Relaxed surfaces of Ca3SiO (Pnma)

Miller indices refer to the conventional cell with roughly a = 6.7 Å, b = 9.4 Å, c = 6.7 Å. A slab's termination, or an adsorbate's site, needn't be the most stable one. Unless it was free, the lattice is the bulk crystal's, which may come from another functional.

A (001) slab (36 Ca, 12 O and 12 Si atoms), relaxed in r2SCAN with the first 24 atoms held:
60
Lattice="6.6473 0 0 0 9.408 0 0 0 34.8395" pbc="T T F"
Ca 4.894 0.174 13.994
Ca 4.894 4.53 13.994
Ca 1.571 0.174 14.178
Ca 1.571 4.53 14.178
Ca 3.312 7.056 15.51
Si 6.608 2.352 15.747
O 3.324 0 15.753
O 3.324 4.704 15.753
Si 0.039 7.056 15.759
Ca 3.335 2.352 15.996
Ca 5.077 4.878 17.328
Ca 5.077 9.234 17.328
Ca 1.753 4.878 17.511
Ca 1.753 9.234 17.511
Ca 0.012 2.352 18.843
O 0 0 19.087
Si 3.285 2.352 19.093
O 0 4.704 19.087
Si 3.363 7.056 19.081
Ca 6.636 7.056 19.33
Ca 4.894 0.174 20.662
Ca 4.894 4.53 20.662
Ca 1.571 0.174 20.845
Ca 1.571 4.53 20.845
Ca 1.153 0.009 7.879
Ca 1.153 4.695 7.879
Ca 3.43 7.056 9.004
O 3.122 4.718 9.088
O 3.122 9.394 9.088
Si 0.09 2.352 9.234
Ca 3.377 2.352 9.15
Si 0.125 7.056 9.265
Ca 5.125 4.757 10.515
Ca 5.125 9.355 10.515
Ca 1.839 4.808 10.978
Ca 1.839 9.304 10.978
Ca 6.643 2.352 12.258
O 6.641 0.016 12.439
Si 3.327 2.352 12.405
O 6.641 4.688 12.439
Si 3.408 7.056 12.408
Ca 6.586 7.056 12.593
Ca 3.262 7.056 22.247
O 3.317 0.016 22.4
Si 0.004 2.352 22.434
O 3.317 4.688 22.4
Si 0.084 7.056 22.432
Ca 3.319 2.352 22.582
Ca 5.163 4.808 23.861
Ca 5.163 9.304 23.861
Ca 1.801 4.757 24.325
Ca 1.801 9.355 24.325
Si 3.413 2.352 25.606
Si 3.449 7.056 25.574
Ca 0.053 2.352 25.689
O 6.446 4.718 25.752
Ca 0.106 7.056 25.835
O 6.446 9.394 25.752
Ca 4.476 0.009 26.961
Ca 4.476 4.695 26.961

A (100) slab (36 Ca, 12 O and 12 Si atoms), relaxed in r2SCAN with the first 24 atoms held:
60
Lattice="6.6677 0 0 0 9.408 0 0 0 34.7793" pbc="T T F"
Ca 1.575 4.878 13.975
Ca 1.575 9.234 13.975
Ca 4.909 0.174 14.157
Ca 4.909 4.53 14.157
O 0 0 15.728
Ca 0.243 2.352 15.716
O 0 4.704 15.728
Si 3.328 7.056 15.689
Ca 6.424 7.056 15.74
Si 3.34 2.352 15.767
Ca 1.759 4.878 17.298
Ca 1.759 9.234 17.298
Ca 5.092 0.174 17.481
Ca 5.092 4.53 17.481
Ca 3.091 2.352 19.04
Si 0.006 7.056 19.012
O 3.334 0 19.051
Si 6.662 2.352 19.09
O 3.334 4.704 19.051
Ca 3.577 7.056 19.063
Ca 1.575 4.878 20.622
Ca 1.575 9.234 20.622
Ca 4.909 0.174 20.805
Ca 4.909 4.53 20.805
Ca 4.497 0.021 7.872
Ca 4.497 4.683 7.872
Ca 0.177 2.352 9.031
O 6.471 0.018 9.076
O 6.471 4.686 9.076
Ca 6.662 7.056 9.11
Si 3.468 7.056 9.235
Si 3.429 2.352 9.265
Ca 1.816 4.776 10.497
Ca 1.816 9.336 10.497
Ca 5.183 0.106 10.964
Ca 5.183 4.598 10.964
O 3.329 0.005 12.422
Ca 3.119 2.352 12.419
O 3.329 4.699 12.422
Si 0.048 7.056 12.36
Ca 3.489 7.056 12.409
Si 0.03 2.352 12.459
Si 3.364 7.056 22.321
Ca 0.155 2.352 22.37
Si 3.382 2.352 22.419
O 6.663 4.709 22.357
Ca 6.453 7.056 22.36
O 6.663 9.403 22.357
Ca 1.849 4.81 23.815
Ca 1.849 9.302 23.815
Ca 5.15 0.072 24.282
Ca 5.15 4.632 24.282
Si 0.135 2.352 25.544
Si 0.095 7.056 25.515
Ca 3.328 2.352 25.669
O 3.137 4.722 25.703
Ca 3.511 7.056 25.748
O 3.137 9.39 25.703
Ca 1.163 4.725 26.908
Ca 1.163 9.387 26.908
